Relaxed structures: amorphous SiO2/HfO2 with an oxide layer of 75% Zr and 25% Cs

Each slab has the added oxide between SiO2 below and HfO2 above. Learned potentials melted, quenched and relaxed it. DFT then relaxed only its middle, for up to 12 steps.

A slab (Cs2Hf24O109Si24Zr6), relaxed in r2SCAN:
165
Lattice="10.5 0 0 0 10.5 0 0 0 29" pbc="T T F"
O 6.755 5.609 5.166
O 3.919 6.022 5.156
O 9.316 6.219 5.173
O 10.026 8.776 5.172
O 8.464 3.611 5.34
O 1.366 6.71 5.339
O 8.96 0.891 5.555
Si 8.218 5.173 5.739
Si 10.4 7.28 5.74
Si 5.292 5.45 5.839
O 2.693 2.35 5.853
O 5.055 3.831 5.907
O 0.951 0.298 6.02
Si 9.948 10.167 6.023
Si 2.692 6.386 6.19
Si 8.991 2.382 6.259
O 4.995 1.237 6.547
Si 4.161 2.634 6.525
O 0.071 2.704 6.532
Si 1.38 1.749 6.618
O 3.12 7.67 7.084
O 5.401 6.365 7.206
O 5.299 9.043 7.159
O 2.547 5.173 7.283
O 8.339 5.241 7.358
O 10.437 7.407 7.371
O 9.418 9.768 7.521
O 8.08 2.36 7.613
Si 5.199 0.071 7.673
Si 4.609 7.704 7.741
O 3.86 3.095 8.047
O 1.715 1.569 8.182
O 6.625 0.3 8.381
Si 9.597 8.398 8.371
Si 3.162 4.442 8.611
O 8.208 7.57 8.64
O 3.906 0.121 8.652
Si 8.342 5.941 8.799
Si 7.548 1.526 8.898
Si 2.55 0.648 9.316
O 4.926 7.648 9.32
O 4.311 5.162 9.421
O 1.924 4.206 9.576
O 6.911 5.683 9.589
O 9.608 5.646 9.734
O 1.81 9.742 9.732
O 8.814 1.047 9.82
O 6.623 2.404 9.904
Si 5.406 6.2 9.93
O 9.971 8.838 9.866
O 0.493 2.394 10.639
Si 0.888 8.782 10.647
O 3.05 1.322 10.697
O 1.094 7.163 10.743
Si 1.398 3.693 10.997
Si 9.552 1.833 11.056
Si 10.323 6.139 11.133
Si 7.023 2.812 11.438
O 8.631 3.119 11.408
O 5.11 6.425 11.502
O 0.555 4.837 11.725
O 6.192 4.11 11.806
Cs 7.178 9.119 11.85
O 2.548 3.365 12.066
O 0.835 9.261 12.177
O 9.737 0.797 12.282
Si 2.993 1.816 12.275
O 9.369 6.681 12.284
O 6.869 1.673 12.55
Si 5.662 5.387 12.627
O 1.791 1.023 13.008
Si 0.494 0.096 13.067
O 4.279 1.737 13.179
O 6.829 6.205 13.342
O 4.63 4.87 13.729
Cs 1.933 6.699 13.919
Zr 8.617 6.143 14.232
Zr 5.962 1.69 14.373
O 0.095 10.197 14.545
O 5.836 10.276 14.618
O 9.838 4.675 14.739
O 9.381 7.704 14.988
O 4.681 7.425 15.122
O 7.67 2.403 15.569
Zr 5.037 5.576 15.602
O 1.436 2.487 15.756
O 7.185 5.803 15.924
O 4.981 2.733 15.986
Zr 4.975 9.169 16.009
Hf 10.272 3.395 16.113
Hf 9.827 9.265 16.132
O 3.122 4.915 16.187
O 3.158 9.759 16.18
O 8.135 10.113 16.431
Hf 3.126 2.786 16.729
O 0.739 4.604 17.449
O 0.339 0.22 17.471
Hf 7.186 2.357 17.488
O 0.562 8.152 17.476
O 5.869 0.527 17.585
O 5.968 8.204 17.64
O 5.016 5.866 17.664
O 8.503 7.883 17.75
O 9.149 3.218 17.785
O 3.043 7.641 17.842
Hf 7.207 6.266 17.891
Hf 2.126 9.591 17.917
O 3.106 1.182 18.064
O 6.77 4.194 18.127
Hf 2.495 5.724 18.06
Hf 7.444 9.657 18.28
O 3.335 3.809 18.484
O 8.188 1.103 18.742
O 8.882 5.86 19.098
Hf 10.189 4.321 19.21
Hf 10.008 7.729 19.194
Zr 4.693 0.702 19.274
Hf 10.097 0.688 19.297
Hf 5.064 4.451 19.314
Zr 4.607 7.711 19.283
O 3.555 9.5 19.393
O 0.923 6.025 19.612
O 8.944 9.423 19.627
O 0.524 2.501 19.749
O 5.72 2.483 19.653
O 0.922 9.539 19.747
O 3.609 5.984 19.761
O 6.221 6.222 19.794
O 6.045 9.566 19.819
O 4.908 0.784 21.417
O 10.159 0.789 21.415
O 4.912 4.285 21.417
O 10.162 4.29 21.416
O 4.914 7.79 21.42
O 10.165 7.782 21.418
O 2.183 0.784 21.61
O 7.433 0.785 21.614
O 2.187 4.285 21.613
O 7.437 4.286 21.611
O 2.192 7.784 21.611
O 7.439 7.783 21.613
Hf 1.069 2.535 21.898
Hf 6.319 2.536 21.901
Hf 1.071 6.035 21.901
Hf 6.323 6.034 21.901
Hf 1.072 9.533 21.897
Hf 6.32 9.533 21.902
Hf 3.654 0.783 23
Hf 8.904 0.785 22.999
Hf 3.655 4.282 23.001
Hf 8.906 4.285 23
Hf 3.658 7.783 23.002
Hf 8.908 7.784 23.001
O 2.505 2.532 23.427
O 4.946 2.534 23.369
O 7.756 2.536 23.428
O 10.196 2.537 23.367
O 2.508 6.035 23.431
O 4.949 6.032 23.37
O 7.759 6.034 23.43
O 10.2 6.034 23.373
O 2.507 9.533 23.427
O 4.949 9.535 23.375
O 7.758 9.533 23.428
O 10.198 9.537 23.365

A slab (Cs2Hf24O109Si24Zr6), relaxed in r2SCAN:
165
Lattice="10.5 0 0 0 10.5 0 0 0 30" pbc="T T F"
O 10.09 9.16 5.448
O 9.346 1.275 5.532
O 10.116 6.56 5.517
O 9.196 4.045 5.663
O 2.081 8.043 5.757
Si 0.441 7.893 6.029
O 7.469 5.895 6.198
Si 9.2 10.285 6.224
Si 9.087 5.543 6.309
O 4.703 9.292 6.348
O 7.614 9.796 6.32
O 5.853 1.203 6.514
Si 9.341 2.633 6.453
O 4.55 5.86 6.504
Si 3.198 8.731 6.829
Si 6.062 10.117 6.859
O 5.995 3.833 6.975
Si 6.083 5.442 6.971
O 8.076 2.392 7.432
O 0.166 2.857 7.355
O 2.293 9.936 7.424
Si 6.465 2.39 7.457
O 10.027 10.475 7.629
Si 3.392 6.002 7.706
O 0.282 7.858 7.671
O 1.754 5.787 7.772
O 9.614 5.577 7.885
O 3.493 7.612 7.982
Si 1.002 10.329 8.323
O 6.267 6.156 8.414
Si 0.398 6.431 8.481
O 6.15 9.936 8.476
O 3.85 4.76 8.675
O 1.461 1.271 8.905
Si 0.568 2.601 8.897
O 6.029 2.026 8.975
O 1.456 3.759 9.555
Si 6.304 0.56 9.679
O 1.101 9.423 9.667
O 9.747 2.269 9.778
Si 2.909 4.371 9.982
Si 6.411 5.973 10.023
O 0.115 6.423 10.059
O 7.899 6.622 10.32
O 7.784 0.605 10.436
O 6.125 4.437 10.438
O 3.839 3.275 10.693
O 5.154 0.211 10.756
Si 9.198 1.297 10.943
O 2.563 5.659 10.894
Si 9.252 6.119 11.012
O 5.457 6.821 11.048
Si 1.292 10.029 11.173
O 8.986 4.536 11.255
O 10.326 0.235 11.44
O 2.545 0.572 11.424
Si 5.189 3.591 11.607
Si 4.103 0.598 11.951
O 1.514 8.752 12.108
Zr 1.444 6.764 12.176
O 9.008 2.198 12.294
O 9.851 6.813 12.312
O 6.715 3.227 12.409
Si 8.306 3.652 12.423
O 4.733 2.037 12.506
O 4.662 4.784 12.628
Si 5.151 6.335 12.589
O 4 7.348 13.135
O 4.166 9.978 13.117
O 6.551 6.365 13.45
Cs 8.353 9.023 13.734
O 8.452 4.459 13.819
O 1.484 5.89 13.871
Si 3.828 8.709 14.098
Zr 5.996 2.44 14.422
Si 7.269 5.379 14.583
O 2.333 8.569 14.768
O 7.445 1.251 14.907
Cs 1.11 2.949 14.956
O 4.423 1.579 15.095
O 6.218 4.295 15.132
O 4.899 8.705 15.313
O 7.943 6.292 15.7
Hf 1.534 6.654 15.742
O 9.933 0.258 15.858
O 10.297 7.981 16.039
O 3.423 6.399 16.211
Zr 1.028 9.679 16.594
Zr 8.389 1.139 16.715
O 0.258 5.441 16.694
O 3.022 10.245 16.711
Hf 4.348 1.242 16.997
Hf 3.826 8.165 16.985
O 6.285 2.255 17.166
O 9.401 2.706 17.247
Zr 9.272 6.673 17.183
O 3.1 2.668 17.318
O 1.877 7.982 17.415
O 0.752 10.413 18.362
O 7.921 10.45 18.426
O 8.177 4.941 18.49
O 5.024 7.618 18.492
O 7.914 7.607 18.506
O 4.99 10.302 18.498
Hf 6.418 3.656 18.694
O 4.704 4.86 18.67
Hf 9.773 3.551 19.023
O 1.216 4.29 19.009
Hf 3.133 3.514 19.108
Hf 6.506 8.862 19.088
O 10.113 6.777 19.279
O 5.002 2.453 19.564
O 7.856 2.599 19.648
O 2.662 1.775 20.001
O 10.211 1.887 20.048
O 2.841 7.119 20.042
Hf 1.148 0.381 20.189
Zr 1.23 6.022 20.201
Hf 8.129 6.205 20.184
Hf 4.664 6.274 20.176
Hf 4.463 0.664 20.29
Hf 8.405 0.775 20.252
O 6.497 4.881 20.575
O 6.439 7.476 20.588
O 2.929 9.919 20.747
O 6.464 10.259 20.69
O 3.073 4.741 20.775
O 9.731 4.792 20.753
O 9.871 9.94 20.77
O 1.168 0.728 22.371
O 4.68 0.722 22.376
O 8.18 0.727 22.373
O 1.163 5.975 22.369
O 4.679 5.972 22.37
O 8.167 5.978 22.372
O 4.672 3.446 22.56
O 1.169 3.452 22.562
O 8.169 3.451 22.564
O 1.174 8.702 22.558
O 4.677 8.699 22.563
O 8.175 8.7 22.569
Hf 2.92 4.565 22.85
Hf 6.42 4.569 22.854
Hf 9.918 4.57 22.852
Hf 2.925 9.818 22.855
Hf 6.427 9.818 22.858
Hf 9.925 9.822 22.855
Hf 1.171 7.235 23.949
Hf 1.169 1.985 23.954
Hf 4.673 1.984 23.955
Hf 8.172 1.984 23.955
Hf 4.674 7.232 23.952
Hf 8.174 7.232 23.956
O 2.922 0.693 24.322
O 6.428 0.694 24.326
O 9.925 0.694 24.329
O 2.921 5.942 24.314
O 6.423 5.943 24.328
O 9.918 5.944 24.324
O 2.921 3.134 24.38
O 6.418 3.135 24.384
O 9.919 3.136 24.382
O 2.922 8.382 24.38
O 6.422 8.384 24.385
O 9.927 8.385 24.382

A slab (Cs2Hf24O109Si24Zr6), relaxed in r2SCAN:
165
Lattice="10.5 0 0 0 10.5 0 0 0 30" pbc="T T F"
O 8.869 8.301 5.497
O 10.175 5.834 5.618
O 6.502 7.397 5.744
O 6.655 10.052 5.747
O 0.759 0.532 5.754
O 0.396 3.266 5.8
O 6.299 2.237 5.883
O 8.28 4 5.898
O 0.887 8.255 6.059
Si 7.415 8.677 6.141
Si 10.03 7.358 6.185
Si 9.808 4.388 6.292
O 5.803 4.938 6.296
Si 6.811 3.659 6.49
Si 0.844 1.93 6.605
Si 6.358 0.833 6.728
Si 0.954 9.727 6.74
Si 6.037 6.415 6.939
O 2.39 1.992 7.168
O 4.859 0.7 7.444
O 2.43 9.941 7.408
O 7.738 0.859 7.627
O 4.779 7.23 7.581
O 9.678 7.114 7.748
O 10.222 1.77 7.804
O 7.6 8.695 7.783
O 10.159 9.803 7.762
Si 3.263 0.778 7.878
O 9.866 4.404 7.907
O 6.827 3.411 8.086
O 7.197 6.24 8.098
Si 9.21 0.554 8.274
Si 8.287 7.394 8.516
O 2.878 5.903 8.648
O 4.265 3.652 8.905
Si 3.914 7.117 8.924
O 1.677 3.695 9.18
Si 0.101 4.055 9.308
Si 5.821 3.41 9.354
O 3.062 1.034 9.457
Si 3.029 4.511 9.456
O 3.005 8.309 9.574
O 8.939 0.247 9.83
O 5.949 1.979 10.089
O 9.922 2.831 10.141
O 5.007 6.808 10.077
O 8.528 7.518 10.076
O 0.125 5.249 10.421
O 6.161 4.527 10.471
O 0.593 8.03 10.704
Si 2.699 0.949 11.017
O 3.546 4.85 10.982
Si 2.15 8.445 10.973
Si 5.055 5.557 11.096
Si 9.592 7.821 11.264
Si 8.528 0.087 11.387
O 2.061 10.024 11.36
O 6.919 0.195 11.631
Si 5.769 1.373 11.573
O 1.513 1.989 11.583
Si 10.4 2.393 11.628
O 4.16 1.033 11.776
O 9.027 9.164 11.975
Si 0.059 5.283 12.054
O 9.43 1.22 12.165
O 2.788 7.693 12.231
O 9.577 6.561 12.293
O 10 3.753 12.543
O 5.461 5.997 12.553
O 6.14 2.371 12.763
O 1.343 5.372 12.974
Zr 2.501 6.695 13.998
Si 6.35 2.488 14.38
Zr 6.119 5.773 14.432
Cs 2.695 0.123 14.527
O 8.153 5.557 14.537
O 7.963 2.521 14.654
O 5.66 3.918 14.744
Hf 9.266 3.93 14.9
O 1.366 7.894 14.862
O 4.314 6.83 14.955
O 5.664 1.313 15.223
O 0.547 3.091 15.264
O 2.04 5.635 16.134
O 6.455 6.651 16.233
O 3.284 2.485 16.265
Cs 9.174 0.122 16.363
O 9.762 7.696 16.483
Hf 1.801 3.67 16.642
O 9.264 4.58 16.772
Hf 1.153 7.335 16.93
O 2.83 8.604 16.89
Zr 8.274 6.545 16.999
Zr 4.64 7.536 16.985
O 5.665 9.138 17.025
Zr 5.008 1.912 17.11
O 6.533 3.149 17.361
O 0.914 3.249 18.343
O 1.207 0.547 18.441
O 4.851 5.939 18.415
O 0.395 5.976 18.395
O 7.661 7.906 18.423
O 7.479 0.395 18.578
O 4.435 0.509 18.559
O 4.303 3.135 18.714
Hf 9.756 4.325 18.824
O 7.881 5.337 18.754
Hf 2.644 9.737 18.771
O 1.384 8.187 18.915
Hf 5.981 4.218 18.954
Hf 6.214 9.403 19.001
O 4.247 8.368 19.095
O 9.386 2.629 19.794
Hf 0.794 1.574 20.101
Hf 7.884 1.314 20.288
Hf 4.27 1.725 20.312
O 6.279 2.702 20.28
Hf 0.73 6.832 20.281
Hf 4.519 6.764 20.306
Zr 7.936 6.896 20.295
O 9.578 7.898 20.531
O 2.496 2.519 20.556
O 2.648 6.028 20.637
O 6.251 7.995 20.558
O 6.076 0.151 20.738
O 9.768 5.3 20.656
O 6.053 5.408 20.726
O 2.714 10.464 20.653
O 9.661 0.334 20.762
O 0.878 1.332 22.383
O 4.382 1.327 22.382
O 7.886 1.331 22.386
O 0.882 6.583 22.395
O 4.384 6.578 22.392
O 7.889 6.58 22.39
O 0.885 4.056 22.591
O 4.381 4.051 22.58
O 7.886 4.054 22.585
O 0.886 9.303 22.583
O 4.387 9.3 22.577
O 7.89 9.303 22.58
Hf 2.634 5.169 22.878
Hf 6.134 5.169 22.872
Hf 9.636 5.172 22.879
Hf 2.636 10.418 22.862
Hf 6.138 10.418 22.866
Hf 9.637 10.422 22.869
Hf 0.883 2.58 23.973
Hf 4.382 2.58 23.968
Hf 7.884 2.583 23.973
Hf 0.886 7.836 23.978
Hf 4.387 7.834 23.972
Hf 7.888 7.834 23.973
O 2.632 1.287 24.334
O 6.133 1.287 24.339
O 9.634 1.29 24.343
O 2.636 6.541 24.349
O 6.139 6.538 24.343
O 2.636 3.729 24.405
O 6.13 3.729 24.395
O 9.633 3.731 24.405
O 9.635 6.542 24.353
O 2.639 8.983 24.396
O 6.137 8.981 24.394
O 9.637 8.985 24.4

A slab (Cs2Hf24O109Si24Zr6), relaxed in r2SCAN:
165
Lattice="10.5 0 0 0 10.5 0 0 0 29" pbc="T T F"
O 4.819 0.511 5.058
O 2.461 5.691 5.221
O 5.513 8.206 5.21
O 1.726 8.403 5.325
O 7.354 10.024 5.326
O 10.147 10.12 5.298
O 2.208 0.648 5.386
O 3.628 3.132 5.412
O 5.112 5.533 5.398
O 7.657 6.452 5.363
O 10.402 6.494 5.592
Si 3.611 1.467 5.734
Si 5.764 9.775 5.653
Si 3.704 4.766 5.824
Si 6.106 6.777 5.802
Si 1.202 9.896 5.804
Si 1.471 6.856 5.859
Si 8.765 9.824 6.142
Si 8.962 6.721 6.334
O 8.879 8.307 6.739
O 8.666 0.412 7.332
O 3.866 1.414 7.335
O 5.441 9.821 7.26
O 3.632 4.993 7.445
O 6.324 6.992 7.407
O 1.096 9.805 7.409
O 8.414 3.063 7.48
O 1.766 6.825 7.468
O 8.94 5.704 7.613
Si 7.987 1.631 8.129
Si 5.03 0.634 8.152
O 6.371 1.542 8.202
Si 3.048 6.274 8.29
Si 8.961 4.293 8.41
O 4.09 7.516 8.488
O 0.04 3.918 8.771
Si 5.629 7.247 8.84
O 0.602 1.342 8.894
Si 1.175 10.325 8.942
O 2.685 10.392 9.539
Si 0.861 2.776 9.587
O 2.457 3.065 9.569
O 7.841 4.354 9.599
O 5.021 0.273 9.683
O 8.408 1.406 9.725
O 2.543 5.866 9.748
O 5.789 5.914 9.695
O 6.179 8.421 9.824
O 5.147 3.4 9.855
O 0.397 9.38 10.033
Si 6.315 4.489 10.236
Si 3.717 3.132 10.613
Si 5.691 9.71 10.688
Cs 8.944 7.062 10.998
Si 3.194 0.205 11.089
O 0.238 2.775 11.068
Si 8.274 0.894 11.274
O 3.738 1.71 11.379
Si 2.505 5.642 11.361
O 7.027 10.275 11.381
O 3.459 4.344 11.65
O 4.348 9.613 11.623
Si 0.459 9.722 11.684
O 6.424 4.548 11.815
O 0.987 5.196 11.751
O 9.546 0.034 11.853
O 1.794 0.131 11.905
Si 0.092 3.918 12.226
O 2.872 6.933 12.186
O 7.957 2.031 12.346
O 9.13 4.539 12.426
O 0.586 8.499 12.703
Zr 7.445 3.767 13.319
O 0.56 3.168 13.559
Zr 2.293 7.824 13.946
O 6.603 5.606 14.382
O 3.029 9.583 14.356
O 6.211 2.606 14.452
O 3.921 6.657 14.667
Cs 7.437 10.002 14.669
O 3.084 2.197 14.969
O 8.675 4.08 15.157
Si 5.283 6.129 15.253
Zr 10.457 2.959 15.4
Hf 2.718 0.404 15.717
Zr 4.771 2.717 15.715
O 1.264 7.733 15.659
O 0.715 1.052 15.932
O 9.015 7.518 15.851
Zr 8.048 5.874 16.004
O 6.1 7.311 16.092
O 0.94 4.328 16.186
O 5.118 4.8 16.285
O 4.775 0.711 16.372
Hf 0.069 7.588 17.185
O 9.723 2.611 17.642
O 9.542 5.721 17.563
O 2.253 10.24 17.625
O 10.079 9.536 17.801
O 4.481 2.769 17.877
O 7.12 5.929 17.918
O 7.188 9.664 17.872
Hf 0.486 0.898 18.04
O 6.909 2.62 17.959
O 1.751 2.607 18.056
O 1.494 6.191 18.084
Hf 6.015 7.882 18.07
Hf 0.537 4.324 18.171
Zr 5.718 0.804 18.292
Hf 5.622 4.447 18.402
O 4.622 6.466 18.498
O 4.693 9.275 18.494
O 9.56 7.689 19.34
Hf 8.372 2.565 19.372
Hf 8.58 9.525 19.366
O 9.521 0.853 19.516
Hf 3.121 2.643 19.478
Hf 8.486 6.004 19.481
Hf 2.912 6.102 19.477
Hf 3.007 9.767 19.451
O 4.273 0.945 19.684
O 9.551 4.273 19.672
O 4.208 4.371 19.781
O 1.699 0.833 19.911
O 7.044 0.856 19.921
O 1.75 4.368 19.918
O 7.001 4.357 19.94
O 7.048 7.815 19.855
O 2.188 7.961 19.918
O 2.966 2.613 21.572
O 8.219 2.613 21.59
O 2.962 6.112 21.571
O 8.214 6.117 21.589
O 2.967 9.626 21.573
O 8.223 9.623 21.59
O 0.436 2.613 21.776
O 5.693 2.615 21.782
O 0.434 6.112 21.773
O 5.688 6.117 21.776
O 0.439 9.615 21.778
O 5.694 9.618 21.781
Hf 1.554 0.865 22.058
Hf 6.808 0.866 22.075
Hf 1.55 4.363 22.056
Hf 6.804 4.366 22.072
Hf 1.548 7.864 22.054
Hf 6.803 7.866 22.073
Hf 4.213 2.615 23.163
Hf 9.47 2.611 23.173
Hf 4.212 6.115 23.16
Hf 9.468 6.111 23.172
Hf 4.216 9.618 23.161
Hf 9.473 9.613 23.173
O 2.922 0.87 23.534
O 2.919 4.366 23.529
O 8.172 4.364 23.546
O 2.919 7.867 23.523
O 8.173 7.866 23.546
O 0.12 0.862 23.593
O 5.363 0.865 23.595
O 8.177 0.866 23.551
O 0.115 4.362 23.59
O 5.359 4.368 23.59
O 0.116 7.859 23.588
O 5.358 7.865 23.591

A slab (Cs2Hf24O109Si24Zr6), relaxed in r2SCAN:
165
Lattice="10.5 0 0 0 10.5 0 0 0 29" pbc="T T F"
O 3.032 5.545 5.023
O 3.666 2.724 5.1
O 1.016 7.548 5.058
O 10.329 9.98 5.249
O 8.821 7.913 5.324
O 6.169 8.656 5.448
O 4.324 0.111 5.485
O 1.853 0.997 5.631
O 9.912 2.078 5.745
O 6.963 6.157 5.688
Si 2.386 6.914 5.705
O 3.54 8.05 5.686
Si 10.304 8.427 5.727
Si 3.625 4.202 5.79
Si 3.38 1.358 5.952
Si 7.364 7.682 5.992
Si 4.714 9.126 6.029
Si 0.332 0.782 6.067
O 7.902 3.769 6.177
O 5.187 4.408 6.157
O 10.488 4.592 6.468
Si 6.7 4.818 6.534
Si 9.413 3.357 6.612
O 2.556 3.998 7.013
O 1.871 6.428 7.189
Si 1.29 4.928 7.425
O 10.494 8.426 7.357
O 3.558 1.579 7.559
O 7.48 7.823 7.591
O 4.841 9.188 7.631
O 0.295 0.471 7.67
O 6.757 5.049 8.146
O 9.469 2.91 8.173
Si 10.331 9.633 8.446
O 4.723 3.605 8.773
O 0.781 4.706 8.931
O 8.782 9.7 8.884
Si 4.228 2.041 8.954
O 5.394 0.911 9.142
Si 7.79 8.416 9.077
Si 5.136 9.797 9.093
Si 10.409 3.393 9.366
Si 5.89 4.548 9.384
O 0.951 2.186 9.529
O 6.418 9.032 9.687
O 0.751 9.477 9.77
O 5.347 5.944 9.986
O 3.839 9.465 10.013
O 8.449 7.405 10.148
O 3.336 1.936 10.329
O 6.703 3.794 10.598
O 9.726 3.694 10.799
Si 1.814 2.089 10.876
Si 0.799 9.754 11.371
Si 5.115 6.442 11.489
O 3.729 7.234 11.464
Si 3.603 8.86 11.485
O 1.129 0.843 11.694
O 1.622 3.454 11.745
O 0.277 5.899 11.763
Si 0.219 4.283 11.996
Zr 9.263 7.124 11.993
O 2.118 9.078 12.021
Si 6.837 4.353 12.12
O 6.209 7.473 12.124
O 10.024 9.075 12.086
O 5.339 5.084 12.402
O 8.037 5.396 12.363
O 4.716 9.559 12.487
Si 5.577 8.427 13.318
O 6.904 3.402 13.441
O 10.154 3.952 13.464
O 9.375 6.919 14.11
O 4.386 7.63 14.077
O 3.34 3.826 14.178
O 6.824 8.821 14.239
Cs 8.725 0.768 14.254
Zr 8.654 4.774 14.564
Zr 5.301 4.213 14.714
O 6.732 5.728 14.977
O 1.665 5.996 15.212
Cs 3.083 0.938 15.296
Si 2.551 4.609 15.368
Hf 3.517 7.375 15.842
Zr 7.266 7.508 15.82
O 8.702 3.308 15.895
O 3.962 5.423 15.882
Hf 0.022 7.203 15.858
O 5.523 3.111 16.242
O 1.797 8.454 16.156
O 8.988 8.608 16.23
O 1.861 3.569 16.35
O 9.085 5.831 16.331
O 5.348 8.217 16.369
Hf 8.894 3.821 17.796
O 3.516 7.385 17.943
O 0.131 7.477 17.939
O 7.22 7.501 17.929
O 3.554 2.182 18.018
O 7.02 4.833 18.023
O 0.239 4.846 18.117
O 3.626 9.915 18.106
O 0.197 10.016 18.133
O 7.059 9.996 18.129
Zr 5.365 3.46 18.306
O 3.627 4.66 18.311
O 10.351 2.386 18.412
Hf 1.847 3.489 18.418
Hf 1.867 8.729 18.36
Hf 5.367 8.73 18.365
Zr 8.9 8.853 18.366
O 7.57 2.388 18.545
Hf 0.253 0.874 19.627
Hf 3.616 0.899 19.563
Hf 7.017 0.859 19.63
Hf 0.107 6.146 19.623
Hf 3.614 6.119 19.643
Hf 7.145 6.1 19.582
O 5.376 7.297 19.749
O 5.338 2.038 19.78
O 1.856 7.33 19.829
O 8.893 7.439 19.822
O 1.91 2.045 19.898
O 8.861 4.849 19.997
O 1.89 10.034 20.048
O 8.885 10.361 20.01
O 1.843 4.81 20.108
O 5.439 4.807 20.089
O 5.351 10.039 20.068
O 0.123 0.731 21.745
O 3.63 0.733 21.74
O 7.133 0.728 21.749
O 0.119 5.979 21.745
O 3.628 5.978 21.741
O 7.125 5.978 21.745
O 7.124 3.45 21.934
O 0.123 3.454 21.934
O 3.626 3.457 21.934
O 0.127 8.707 21.937
O 3.631 8.708 21.925
O 7.133 8.703 21.936
Hf 1.874 4.574 22.227
Hf 5.377 4.575 22.228
Hf 8.872 4.573 22.227
Hf 1.88 9.826 22.223
Hf 5.384 9.826 22.223
Hf 8.88 9.826 22.234
Hf 0.125 1.99 23.326
Hf 3.627 1.991 23.323
Hf 7.126 1.989 23.33
Hf 0.124 7.24 23.326
Hf 3.627 7.243 23.318
Hf 7.126 7.238 23.327
O 1.882 0.702 23.691
O 5.378 0.702 23.693
O 8.88 0.701 23.706
O 8.874 5.949 23.697
O 1.875 5.954 23.691
O 5.377 5.952 23.697
O 1.88 8.393 23.748
O 5.375 8.394 23.749
O 1.875 3.143 23.754
O 5.375 3.143 23.758
O 8.874 3.141 23.755
O 8.877 8.391 23.762
